Relaxed structures: R-3m Sr3V2O8(01-12) on P42/mnm NiF2(100)

1 cell of Sr3V2O8(01-12) on 3 of NiF2(100), with [2-1-10] along [01-1]; the film is strained by +4.7% and −2.6% in the plane and −0.6% along its normal. The learned potential PET-MAD placed the film on the substrate, for up to three pairs of terminations. DFT then relaxed up to 6 Å on each side of the interface, with the rest of the substrate held and the rest of the film rigid, and the same atoms of each slab alone.

The interface (48 F, 24 Ni, 40 O, 15 Sr and 10 V atoms), relaxed in r2SCAN+rVV10:
137
Lattice="3.0578 4.6184 0 -6.1155 4.6184 0 0 0 53.76" pbc="T T F"
F -0.001 1.661 6.688
F -3.059 6.28 6.688
F -0.001 6.279 6.688
Ni -1.53 2.248 7.665
Ni -4.587 6.866 7.665
Ni -1.53 6.866 7.665
F -3.059 3.317 8.515
F -0.001 3.317 8.515
F -3.059 7.935 8.515
F -4.588 5.562 9.106
F -1.53 5.562 9.106
F 1.528 5.562 9.106
Ni -0.001 0.002 9.986
Ni -3.059 4.62 9.986
Ni -0.001 4.62 9.986
F -4.588 3.695 10.872
F -1.53 3.695 10.872
F 1.528 3.695 10.872
F 0 1.394 11.381
F -3.057 6.013 11.381
F 0 6.013 11.381
Ni -1.529 2.309 12.274
Ni 1.529 2.309 12.274
Ni -1.529 6.928 12.274
F -3.058 3.22 13.185
F 0 3.22 13.185
F -3.058 7.839 13.185
F -4.587 5.529 13.672
F -1.529 5.529 13.672
F 1.529 5.529 13.672
Ni 0 0 14.583
Ni -3.058 4.618 14.583
Ni 0 4.618 14.583
F -4.587 3.707 15.494
F -1.529 3.707 15.494
F 1.529 3.707 15.494
F 0 1.398 15.981
F -3.058 6.017 15.981
F 0 6.017 15.981
Ni -1.529 2.309 16.892
Ni 1.529 2.309 16.892
Ni -1.529 6.928 16.892
F -3.058 3.22 17.803
F 0 3.22 17.803
F -3.058 7.839 17.803
F -4.587 5.529 18.29
F -1.529 5.529 18.29
F 1.529 5.529 18.29
Ni 0 0 19.201
Ni -3.058 4.618 19.201
Ni 0 4.618 19.201
F -4.595 3.696 20.096
F -1.529 3.652 20.058
F 1.528 3.684 20.071
F -0.01 1.357 20.634
F -3.015 5.992 20.667
F -0.054 5.986 20.65
Ni -1.567 2.28 21.498
Ni -4.564 6.943 21.49
Ni -1.543 7.006 21.578
F -0.022 3.243 22.295
F -3.029 3.377 22.294
F -3.12 7.974 22.425
F -4.593 5.679 22.974
F 1.433 5.614 23.064
F -1.367 5.663 23.091
Ni 0.008 4.377 23.813
Ni -3.008 4.712 23.796
Ni 0.004 0.189 23.994
F -4.584 3.674 24.438
F -1.582 3.51 24.574
F 1.463 4.067 25.047
O -2.898 5.721 25.456
O 0.374 1.253 25.674
Sr -0.51 6.828 25.888
V -4.252 5.643 26.511
O -4.47 4.099 27.28
O -0.474 4.851 27.296
Sr 1.991 4.645 27.53
O -4.002 6.787 27.746
O -2.009 2.481 27.763
V -1.176 3.813 28.454
O -2.287 4.704 29.421
Sr -1.039 7.297 29.403
O 0.032 3.25 29.502
O -3.123 8.995 29.826
Sr -4.323 6.252 30.175
O 0.675 5.959 30.523
V 1.968 5.032 31.081
O -3.759 4.092 31.678
O -2.286 6.45 31.72
Sr -1.208 3.948 31.881
O -0.127 1.459 32.056
O 1.34 3.822 32.104
V -1.33 7.497 32.698
O -0.055 6.66 33.45
Sr -4.282 6.328 33.67
O -2.35 8.178 33.89
O -0.266 3.335 34.213
Sr 1.673 5.19 34.438
O -2.556 4.865 34.672
V -1.278 4.02 35.41
O -5.532 5.437 36.048
O -3.948 7.698 36.007
Sr -1.397 7.554 36.209
O -1.907 2.809 36.433
O -0.315 5.065 36.385
V -4.576 6.484 37.027
O -3.301 5.647 37.779
Sr 1.645 5.315 37.999
O 0.519 2.547 38.218
O -0.454 6.941 38.541
Sr -1.573 4.178 38.767
O -2.744 8.471 39.001
V -1.466 7.626 39.738
O -1.078 2.067 40.335
O 0.396 4.425 40.377
Sr -4.643 6.541 40.537
O -3.561 4.053 40.713
O -2.095 6.415 40.761
V 1.352 5.472 41.355
O 2.632 4.622 42.063
Sr -1.609 4.318 42.375
O 0.318 6.171 42.539
O -3.725 5.879 42.927
Sr -1.736 7.821 43.024
O 0.187 2.906 43.306
V -4.676 6.694 44.111
Sr 1.306 5.536 44.744
O -2.588 3.505 44.773
O -1.33 6.06 44.835
O -3.635 7.829 44.861
O -5.341 5.521 45.161
V -1.706 4.651 45.778
O -0.192 4.109 46.244
Sr -1.608 8.108 46.339
O -2.753 5.008 47.058

The strained slab of R-3m Sr3V2O8(01-12) alone (40 O, 15 Sr and 10 V atoms), relaxed in r2SCAN+rVV10:
65
Lattice="3.0578 4.6184 0 -6.1155 4.6184 0 0 0 35.84" pbc="T T F"
O -3.365 4.993 7.088
Sr -0.997 7.277 7.722
O 0.419 1.708 7.811
V -4.157 5.879 8.292
O -0.503 5.099 8.93
O -3.158 7.206 8.903
O -2.201 2.783 9.299
Sr 2.03 5.019 9.372
O -4.467 4.758 9.58
V -1.129 3.928 10
O 0.158 3.09 10.749
Sr -1.035 7.338 11.096
O -2.038 4.746 11.214
O -3.154 8.905 11.598
Sr -4.256 6.199 11.758
O 0.722 5.944 12.066
V 1.964 5.041 12.775
O -3.764 4.101 13.371
O -2.29 6.458 13.413
Sr -1.213 3.956 13.574
O -0.131 1.467 13.749
O 1.335 3.83 13.798
V -1.334 7.505 14.392
O -0.059 6.668 15.144
Sr -4.286 6.336 15.364
O -2.354 8.186 15.583
O -0.27 3.344 15.906
Sr 1.669 5.198 16.131
O -2.56 4.873 16.365
V -1.282 4.028 17.103
O -5.536 5.446 17.742
O -3.952 7.707 17.7
Sr -1.401 7.562 17.902
O -1.911 2.817 18.126
O -0.319 5.073 18.078
V -4.58 6.493 18.72
O -3.305 5.655 19.472
Sr 1.641 5.324 19.692
O 0.515 2.555 19.912
O -0.458 6.95 20.234
Sr -1.577 4.186 20.46
O -2.748 8.479 20.694
V -1.47 7.634 21.432
O -1.083 2.076 22.028
O 0.391 4.433 22.07
Sr -4.647 6.55 22.231
O -3.565 4.061 22.406
O -2.099 6.423 22.454
V 1.347 5.48 23.048
O 2.628 4.631 23.756
Sr -1.614 4.326 24.068
O 0.313 6.18 24.232
O -3.73 5.887 24.62
Sr -1.74 7.829 24.718
O 0.183 2.914 24.999
V -4.68 6.702 25.805
Sr 1.302 5.544 26.437
O -2.593 3.513 26.467
O -1.335 6.068 26.529
O -3.639 7.838 26.555
O -5.346 5.529 26.854
V -1.71 4.66 27.471
O -0.197 4.118 27.938
Sr -1.613 8.117 28.032
O -2.757 5.017 28.752
